Relaxed structures: P21/m MoTe2(001) on Fm-3m VH2(110)

5 cells of MoTe2(001) on 9 of VH2(110), with [1-10] along [1-11]; the film is strained by +4.3% and −3.7% in the plane and +0.3% along its normal. The learned potential PET-MAD placed the film on the substrate, for up to three pairs of terminations. DFT then relaxed up to 6 Å on each side of the interface, with the rest of the substrate held and the rest of the film rigid, and the same atoms of each slab alone.

The interface (126 H, 20 Mo, 40 Te and 63 V atoms), relaxed in r2SCAN+rVV10:
249
Lattice="-5.9139 4.1818 0 -8.8708 -12.5453 0 0 0 35.84" pbc="T T F"
H -13.295 -9.382 6.858
H -10.338 -9.382 6.858
H -7.381 -9.382 6.858
H -13.298 -7.362 6.861
H -10.341 -7.362 6.861
H -7.384 -7.362 6.861
H -10.338 -5.2 6.858
H -7.381 -5.2 6.858
H -4.424 -5.2 6.858
H -10.341 -3.18 6.861
H -7.384 -3.18 6.861
H -4.427 -3.18 6.861
H -7.381 -1.019 6.858
H -4.424 -1.019 6.858
H -1.467 -1.019 6.858
H -7.384 1.002 6.861
H -4.427 1.002 6.861
H -1.47 1.002 6.861
V -11.817 -8.373 7.284
V -8.86 -8.373 7.284
V -11.817 -4.191 7.284
V -8.86 -4.191 7.284
V -5.903 -4.191 7.284
V -8.86 -0.009 7.284
V -5.903 -0.009 7.284
V -2.946 -0.009 7.284
V -5.903 4.173 7.284
V -10.351 -10.456 8.351
V -7.394 -10.456 8.351
V -10.351 -6.274 8.351
V -7.394 -6.274 8.351
V -4.437 -6.274 8.351
V -7.394 -2.093 8.351
V -4.437 -2.093 8.351
V -1.48 -2.093 8.351
V -4.437 2.089 8.351
H -8.872 -11.402 8.498
H -11.829 -9.514 8.504
H -8.872 -9.514 8.504
H -11.829 -7.22 8.498
H -8.872 -7.22 8.498
H -5.915 -7.22 8.498
H -11.829 -5.332 8.504
H -8.872 -5.332 8.504
H -5.915 -5.332 8.504
H -8.872 -3.038 8.498
H -5.915 -3.038 8.498
H -2.958 -3.038 8.498
H -8.872 -1.151 8.504
H -5.915 -1.151 8.504
H -2.958 -1.151 8.504
H -5.915 1.143 8.498
H -2.958 1.143 8.498
H -5.915 3.031 8.504
H -10.35 -11.484 9.881
H -10.35 -9.429 9.881
H -7.393 -9.429 9.881
V -11.829 -8.363 9.892
V -8.872 -8.363 9.892
V -5.915 -8.363 9.892
H -13.307 -7.302 9.881
H -10.35 -7.302 9.881
H -7.393 -7.302 9.881
H -10.35 -5.247 9.881
H -7.393 -5.247 9.881
H -4.436 -5.247 9.881
V -8.872 -4.182 9.892
V -5.915 -4.182 9.892
V -2.958 -4.182 9.892
H -10.35 -3.12 9.881
H -7.393 -3.12 9.881
H -4.436 -3.12 9.881
H -7.393 -1.065 9.881
H -4.436 -1.065 9.881
H -1.479 -1.065 9.881
V -5.915 0 9.892
V -2.958 0 9.892
V -0.001 0 9.892
H -7.393 1.062 9.881
H -4.436 1.062 9.881
H -4.436 3.116 9.881
H -8.871 -11.5 11.345
V -10.349 -10.454 11.345
V -7.392 -10.454 11.345
H -11.828 -9.409 11.345
H -8.871 -9.409 11.345
H -11.828 -7.318 11.345
H -8.871 -7.318 11.345
H -5.914 -7.318 11.345
V -10.349 -6.273 11.345
V -7.392 -6.273 11.345
V -4.435 -6.273 11.345
H -11.828 -5.227 11.345
H -8.871 -5.227 11.345
H -5.914 -5.227 11.345
H -8.871 -3.136 11.345
H -5.914 -3.136 11.345
H -2.957 -3.136 11.345
V -7.392 -2.091 11.345
V -4.435 -2.091 11.345
V -1.479 -2.091 11.345
H -8.871 -1.045 11.345
H -5.914 -1.045 11.345
H -2.957 -1.045 11.345
H -5.914 1.045 11.345
H -2.957 1.045 11.345
V -4.435 2.091 11.345
H -5.914 3.136 11.345
H -10.351 -11.485 12.835
H -10.346 -9.426 12.836
H -7.391 -9.431 12.846
V -11.824 -8.365 12.792
V -8.874 -8.362 12.836
H -13.309 -7.298 12.844
H -10.354 -7.294 12.837
H -7.39 -7.312 12.823
H -10.349 -5.232 12.822
H -7.403 -5.234 12.823
H -4.433 -5.241 12.825
V -11.828 -4.188 12.796
V -8.882 -4.176 12.816
V -5.918 -4.183 12.804
V -2.955 -4.176 12.802
H -10.36 -3.133 12.821
H -7.403 -3.117 12.836
H -4.441 -3.11 12.841
H -7.39 -1.063 12.836
H -4.427 -1.054 12.831
H -1.482 -1.057 12.832
V -5.909 -0.005 12.823
V -2.953 0.003 12.8
V -0.004 -0.004 12.842
H -7.383 1.054 12.824
H -4.433 1.054 12.834
H -4.43 3.109 12.843
H -11.825 -7.262 14.235
H -5.92 -5.291 14.233
H -5.912 -3.065 14.229
H -2.968 -3.068 14.238
H -8.888 -1.086 14.249
H -8.876 -11.463 14.292
V -10.352 -10.46 14.336
H -11.835 -9.451 14.252
H -8.875 -9.439 14.296
H -8.885 -7.261 14.276
H -5.922 -7.344 14.303
V -7.399 -6.28 14.305
V -10.352 -6.223 14.325
H -11.843 -5.233 14.286
H -8.874 -5.207 14.321
H -8.885 -3.123 14.299
V -10.362 -2.117 14.313
H -5.934 -1.071 14.294
H -2.949 -1.026 14.311
H -5.907 1.023 14.331
H -2.951 1.041 14.3
V -7.39 2.079 14.316
V -4.425 2.055 14.349
H -5.91 3.087 14.303
V -7.395 -10.453 14.373
V -7.414 -2.101 14.352
V -4.431 -2.038 14.352
V -11.878 -8.342 15.588
V -8.826 -8.319 15.642
V -5.976 -4.182 15.553
V -8.842 0.038 15.582
V -11.827 -4.242 15.713
V -8.917 -4.107 15.736
V -5.879 -0.098 15.725
V -3.015 0.038 15.733
V -0.063 -0.005 15.662
H -13.325 -9.383 15.808
H -10.37 -9.356 15.819
H -10.381 -7.336 15.785
H -7.332 -7.304 15.834
H -7.444 -5.2 15.79
H -4.441 -5.183 15.76
H -4.468 -3.171 15.806
H -1.553 -1.034 15.82
H -7.348 1.026 15.82
H -7.399 -9.429 15.93
H -13.342 -7.318 15.902
H -10.343 -5.244 15.913
H -10.427 -3.096 15.899
H -7.4 -3.106 15.897
H -7.429 -1.057 15.89
H -4.482 1.064 15.933
H -1.531 1.083 15.909
H -4.396 -1.112 15.955
Te -8.857 -6.75 18.023
Te -5.964 2.653 18.023
Te -5.96 -4.991 18.069
Te -2.962 -3.458 18.178
Te -11.791 -8.454 18.25
Te -11.849 -4.55 18.549
Te -8.921 -2.967 18.502
Te -8.867 -10.408 18.631
Te -5.919 -1.126 18.551
Te -3.002 0.44 18.558
Mo -7.052 -6.501 19.962
Mo -4.236 -4.949 20.026
Mo -6.949 1.11 19.974
Mo -4.269 2.606 20.035
Mo -9.84 -8.104 20.062
Mo -9.629 -5.188 20.097
Mo -6.697 -3.447 20.084
Mo -3.687 -1.808 20.114
Mo -12.508 -6.79 20.163
Mo -0.782 -0.122 20.161
Te -10.769 -10.387 21.514
Te -10.745 -2.956 21.541
Te -7.789 -1.195 21.47
Te -7.704 -8.743 21.595
Te -4.817 0.405 21.576
Te -7.78 -4.938 22.044
Te -4.844 -3.293 22.049
Te -13.694 -8.285 22.091
Te -10.682 -6.626 22.123
Te -1.865 -1.63 22.096
Te -8.882 -10.141 25.119
Te -11.839 -4.286 25.119
Te -8.882 -2.614 25.119
Te -5.925 -0.941 25.119
Te -2.968 0.732 25.119
Te -11.841 -8.068 25.721
Te -8.884 -6.395 25.721
Te -5.927 -4.723 25.721
Te -2.97 -3.05 25.721
Te -5.927 2.804 25.721
Mo -10.718 -10.347 27.07
Mo -7.761 -8.674 27.07
Mo -10.718 -2.82 27.07
Mo -7.761 -1.147 27.07
Mo -4.804 0.526 27.07
Mo -14.098 -7.461 27.25
Mo -11.141 -5.788 27.25
Mo -8.184 -4.115 27.25
Mo -5.227 -2.443 27.25
Mo -2.27 -0.77 27.25
Te -10.019 -8.069 28.628
Te -7.062 -6.396 28.628
Te -4.105 -4.723 28.628
Te -7.062 1.131 28.628
Te -4.105 2.804 28.628
Te -12.979 -5.991 29.2
Te -10.022 -4.318 29.2
Te -7.065 -2.645 29.2
Te -4.108 -0.973 29.2
Te -1.151 0.7 29.2

The strained slab of P21/m MoTe2(001) alone (20 Mo and 40 Te atoms), relaxed in r2SCAN+rVV10:
60
Lattice="-5.9139 4.1818 0 -8.8708 -12.5453 0 0 0 24" pbc="T T F"
Te -11.687 -8.526 6.468
Te -8.73 -6.853 6.467
Te -5.772 -5.183 6.467
Te -2.815 -3.509 6.468
Te -5.773 2.347 6.467
Te -8.725 -10.558 7.034
Te -11.681 -4.704 7.033
Te -8.724 -3.031 7.033
Te -5.768 -1.358 7.034
Te -2.812 0.315 7.034
Mo -9.872 -8.299 8.422
Mo -6.915 -6.628 8.422
Mo -3.958 -4.955 8.422
Mo -6.914 0.901 8.422
Mo -3.96 2.574 8.422
Mo -12.388 -6.977 8.583
Mo -9.429 -5.304 8.582
Mo -6.473 -3.632 8.583
Mo -3.516 -1.959 8.583
Mo -0.56 -0.286 8.583
Te -10.575 -10.564 9.948
Te -7.618 -8.892 9.949
Te -10.574 -3.038 9.948
Te -7.616 -1.365 9.947
Te -4.66 0.308 9.948
Te -13.519 -8.435 10.535
Te -10.562 -6.762 10.535
Te -7.604 -5.091 10.535
Te -4.648 -3.419 10.535
Te -1.691 -1.745 10.535
Te -8.696 -10.334 13.418
Te -11.653 -4.479 13.418
Te -8.696 -2.807 13.418
Te -5.739 -1.134 13.418
Te -2.782 0.539 13.418
Te -11.655 -8.261 14.02
Te -8.698 -6.588 14.02
Te -5.741 -4.916 14.02
Te -2.784 -3.243 14.02
Te -5.741 2.612 14.02
Mo -10.532 -10.54 15.369
Mo -7.575 -8.867 15.369
Mo -10.532 -3.013 15.369
Mo -7.575 -1.34 15.369
Mo -4.618 0.333 15.369
Mo -13.912 -7.654 15.55
Mo -10.955 -5.981 15.55
Mo -7.998 -4.308 15.55
Mo -5.041 -2.636 15.55
Mo -2.084 -0.963 15.55
Te -9.833 -8.262 16.927
Te -6.876 -6.589 16.927
Te -3.919 -4.916 16.927
Te -6.876 0.938 16.927
Te -3.919 2.611 16.927
Te -12.793 -6.184 17.499
Te -9.836 -4.511 17.499
Te -6.879 -2.838 17.499
Te -3.922 -1.166 17.499
Te -0.965 0.507 17.499

The interface (126 H, 20 Mo, 40 Te and 63 V atoms), relaxed in r2SCAN+rVV10:
249
Lattice="-5.9139 4.1818 0 -8.8708 -12.5453 0 0 0 35.84" pbc="T T F"
H -13.295 -9.382 6.86
H -10.338 -9.382 6.86
H -7.381 -9.382 6.86
H -13.298 -7.362 6.863
H -10.341 -7.362 6.863
H -7.384 -7.362 6.863
H -10.338 -5.2 6.86
H -7.381 -5.2 6.86
H -4.424 -5.2 6.86
H -10.341 -3.18 6.863
H -7.384 -3.18 6.863
H -4.427 -3.18 6.863
H -7.381 -1.019 6.86
H -4.424 -1.019 6.86
H -1.467 -1.019 6.86
H -7.384 1.002 6.863
H -4.427 1.002 6.863
H -1.47 1.002 6.863
V -11.817 -8.373 7.285
V -8.86 -8.373 7.285
V -11.817 -4.191 7.285
V -8.86 -4.191 7.285
V -5.903 -4.191 7.285
V -8.86 -0.009 7.285
V -5.903 -0.009 7.285
V -2.946 -0.009 7.285
V -5.903 4.173 7.285
V -10.351 -10.456 8.352
V -7.394 -10.456 8.352
V -10.351 -6.274 8.352
V -7.394 -6.274 8.352
V -4.437 -6.274 8.352
V -7.394 -2.093 8.352
V -4.437 -2.093 8.352
V -1.48 -2.093 8.352
V -4.437 2.089 8.352
H -8.872 -11.402 8.5
H -11.829 -9.514 8.505
H -8.872 -9.514 8.505
H -11.829 -7.22 8.5
H -8.872 -7.22 8.5
H -5.915 -7.22 8.5
H -11.829 -5.332 8.505
H -8.872 -5.332 8.505
H -5.915 -5.332 8.505
H -8.872 -3.038 8.5
H -5.915 -3.038 8.5
H -2.958 -3.038 8.5
H -8.872 -1.151 8.505
H -5.915 -1.151 8.505
H -2.958 -1.151 8.505
H -5.915 1.143 8.5
H -2.958 1.143 8.5
H -5.915 3.031 8.505
H -10.35 -11.484 9.882
H -10.35 -9.429 9.883
H -7.393 -9.429 9.883
V -11.829 -8.363 9.894
V -8.872 -8.363 9.894
V -5.915 -8.363 9.894
H -13.307 -7.302 9.882
H -10.35 -7.302 9.882
H -7.393 -7.302 9.882
H -10.35 -5.247 9.883
H -7.393 -5.247 9.883
H -4.436 -5.247 9.883
V -8.872 -4.182 9.894
V -5.915 -4.182 9.894
V -2.958 -4.182 9.894
H -10.35 -3.12 9.882
H -7.393 -3.12 9.882
H -4.436 -3.12 9.882
H -7.393 -1.065 9.883
H -4.436 -1.065 9.883
H -1.479 -1.065 9.883
V -5.915 0 9.894
V -2.958 0 9.894
V -0.001 0 9.894
H -7.393 1.062 9.882
H -4.436 1.062 9.882
H -4.436 3.116 9.883
H -8.871 -11.5 11.347
V -10.349 -10.454 11.347
V -7.392 -10.454 11.347
H -11.828 -9.409 11.347
H -8.871 -9.409 11.347
H -11.828 -7.318 11.347
H -8.871 -7.318 11.347
H -5.914 -7.318 11.347
V -10.349 -6.273 11.347
V -7.392 -6.273 11.347
V -4.435 -6.273 11.347
H -11.828 -5.227 11.347
H -8.871 -5.227 11.347
H -5.914 -5.227 11.347
H -8.871 -3.136 11.347
H -5.914 -3.136 11.347
H -2.957 -3.136 11.347
V -7.392 -2.091 11.347
V -4.435 -2.091 11.347
V -1.479 -2.091 11.347
H -8.871 -1.045 11.347
H -5.914 -1.045 11.347
H -2.957 -1.045 11.347
H -5.914 1.045 11.347
H -2.957 1.045 11.347
V -4.435 2.091 11.347
H -5.914 3.136 11.347
H -10.346 -11.478 12.845
H -10.344 -9.427 12.843
H -7.39 -9.428 12.842
V -11.827 -8.364 12.794
V -8.87 -8.359 12.841
H -13.307 -7.301 12.841
H -10.354 -7.292 12.844
H -7.388 -7.309 12.832
H -10.351 -5.237 12.834
H -7.403 -5.235 12.823
H -4.431 -5.248 12.835
V -11.83 -4.188 12.801
V -8.88 -4.177 12.817
V -5.917 -4.186 12.804
V -2.954 -4.178 12.802
H -10.358 -3.131 12.825
H -7.398 -3.12 12.835
H -4.438 -3.117 12.83
H -7.384 -1.063 12.837
H -1.48 -1.052 12.826
H -4.424 -1.045 12.824
V -5.907 -0.004 12.826
V -2.952 0.007 12.798
V -0.001 -0.002 12.843
H -7.382 1.054 12.827
H -4.433 1.053 12.829
H -4.428 3.111 12.843
H -11.827 -9.459 14.246
H -5.912 -5.295 14.235
H -5.909 -3.082 14.239
H -2.961 -3.064 14.227
H -8.884 -1.108 14.23
H -8.869 -11.473 14.302
H -8.864 -9.446 14.29
H -11.822 -7.283 14.258
H -8.88 -7.266 14.298
H -5.926 -7.342 14.313
V -7.398 -6.262 14.313
V -10.359 -6.237 14.347
H -11.838 -5.231 14.297
H -8.883 -5.204 14.323
H -8.864 -3.112 14.287
V -10.359 -2.137 14.334
V -4.428 -2.052 14.323
V -1.475 -2.085 14.309
H -5.917 -1.054 14.315
H -2.954 -1.021 14.304
H -5.914 1.03 14.333
H -2.941 1.052 14.29
V -4.424 2.046 14.34
H -5.903 3.08 14.288
V -10.34 -10.454 14.361
V -13.302 -6.272 14.352
V -7.388 -2.086 14.351
V -2.948 -4.165 15.55
V -11.821 -8.381 15.602
V -5.988 -4.208 15.569
V -8.823 -8.354 15.65
V -11.796 -4.236 15.727
V -8.912 -4.083 15.719
V -0.057 -0.039 15.655
V -3.004 0.052 15.715
H -13.302 -9.395 15.807
H -13.313 -7.363 15.847
H -10.357 -7.347 15.809
H -7.333 -7.329 15.817
H -7.467 -5.211 15.816
H -4.446 -5.188 15.776
H -4.481 -3.173 15.764
H -1.565 -1.048 15.833
V -5.89 -0.064 15.754
H -7.383 1.023 15.801
H -10.338 -9.4 15.888
H -7.371 -9.446 15.924
H -10.312 -5.246 15.931
H -10.413 -3.08 15.929
H -7.391 -3.103 15.905
H -7.431 -1.055 15.876
H -4.397 -1.089 15.918
H -4.465 1.068 15.925
H -1.508 1.06 15.914
Te -5.96 2.453 18.005
Te -8.819 -6.916 18.053
Te -5.919 -5.054 18.104
Te -3.002 -3.437 18.093
Te -11.876 -8.351 18.282
Te -8.886 -3.153 18.523
Te -5.942 -1.287 18.513
Te -2.954 0.283 18.548
Te -8.902 -10.62 18.644
Te -11.792 -4.72 18.559
Mo -7.761 -5.342 19.968
Mo -4.819 -3.57 20.013
Mo -1.842 -1.959 19.96
Mo -13.852 -8.75 20.066
Mo -10.497 -6.861 20.061
Mo -5.191 -6.66 20.099
Mo -8.253 -0.88 20.066
Mo -5.134 0.941 20.092
Mo -11.131 -10.007 20.191
Mo -8.084 -8.347 20.169
Te -12.892 -6.464 21.511
Te -7.087 -3.039 21.511
Te -4.085 -1.329 21.509
Te -9.96 -4.671 21.573
Te -1.182 0.279 21.604
Te -7.041 0.619 21.989
Te -9.956 -8.521 22.115
Te -7.001 -6.835 22.094
Te -4.112 -5.147 22.07
Te -4.114 2.344 22.137
Te -8.885 -10.869 25.121
Te -11.842 -5.014 25.121
Te -8.885 -3.342 25.121
Te -5.928 -1.669 25.121
Te -2.971 0.004 25.121
Te -11.844 -8.764 25.722
Te -8.887 -7.092 25.722
Te -5.93 -5.419 25.722
Te -2.973 -3.746 25.722
Te -5.93 2.108 25.722
Mo -12.966 -6.476 27.072
Mo -10.009 -4.804 27.072
Mo -7.052 -3.131 27.072
Mo -4.095 -1.458 27.072
Mo -1.138 0.214 27.072
Mo -9.583 -9.361 27.248
Mo -6.626 -7.689 27.248
Mo -9.583 -1.834 27.248
Mo -6.626 -0.162 27.248
Mo -3.669 1.511 27.248
Te -13.657 -8.756 28.629
Te -10.7 -7.083 28.629
Te -7.743 -5.411 28.629
Te -4.786 -3.738 28.629
Te -1.829 -2.065 28.629
Te -10.7 -10.836 29.199
Te -7.743 -9.163 29.199
Te -10.7 -3.309 29.199
Te -7.743 -1.636 29.199
Te -4.786 0.036 29.199

The strained slab of P21/m MoTe2(001) alone (20 Mo and 40 Te atoms), relaxed in r2SCAN+rVV10:
60
Lattice="-5.9139 4.1818 0 -8.8708 -12.5453 0 0 0 24" pbc="T T F"
Te -12.583 -7.002 6.449
Te -9.626 -5.33 6.449
Te -6.669 -3.657 6.449
Te -3.712 -1.984 6.449
Te -0.755 -0.311 6.449
Te -9.627 -9.171 7.008
Te -6.67 -7.498 7.008
Te -9.627 -1.643 7.008
Te -6.67 0.029 7.008
Te -3.713 1.702 7.008
Mo -8.48 -11.412 8.41
Mo -11.437 -5.558 8.41
Mo -8.48 -3.885 8.41
Mo -5.523 -2.212 8.41
Mo -2.566 -0.539 8.41
Mo -11.893 -8.567 8.55
Mo -8.937 -6.895 8.55
Mo -5.98 -5.222 8.55
Mo -3.023 -3.549 8.55
Mo -5.979 2.305 8.55
Te -10.752 -10.809 9.931
Te -7.795 -9.136 9.931
Te -10.752 -3.282 9.931
Te -7.795 -1.609 9.931
Te -4.838 0.064 9.931
Te -13.702 -8.806 10.51
Te -10.745 -7.133 10.51
Te -7.788 -5.46 10.51
Te -4.831 -3.788 10.51
Te -1.875 -2.115 10.51
Te -8.87 -10.654 13.419
Te -11.827 -4.8 13.419
Te -8.87 -3.127 13.419
Te -5.913 -1.454 13.419
Te -2.956 0.219 13.419
Te -11.829 -8.55 14.02
Te -8.872 -6.877 14.02
Te -5.915 -5.204 14.02
Te -2.958 -3.531 14.02
Te -5.915 2.323 14.02
Mo -12.951 -6.262 15.37
Mo -9.994 -4.589 15.37
Mo -7.037 -2.916 15.37
Mo -4.08 -1.244 15.37
Mo -1.123 0.429 15.37
Mo -9.568 -9.147 15.546
Mo -6.611 -7.474 15.546
Mo -9.568 -1.62 15.546
Mo -6.611 0.053 15.546
Mo -3.654 1.726 15.546
Te -13.643 -8.541 16.927
Te -10.685 -6.869 16.927
Te -7.729 -5.196 16.927
Te -4.772 -3.523 16.927
Te -1.815 -1.851 16.927
Te -10.685 -10.621 17.497
Te -7.729 -8.949 17.497
Te -10.686 -3.094 17.497
Te -7.729 -1.421 17.497
Te -4.772 0.251 17.497
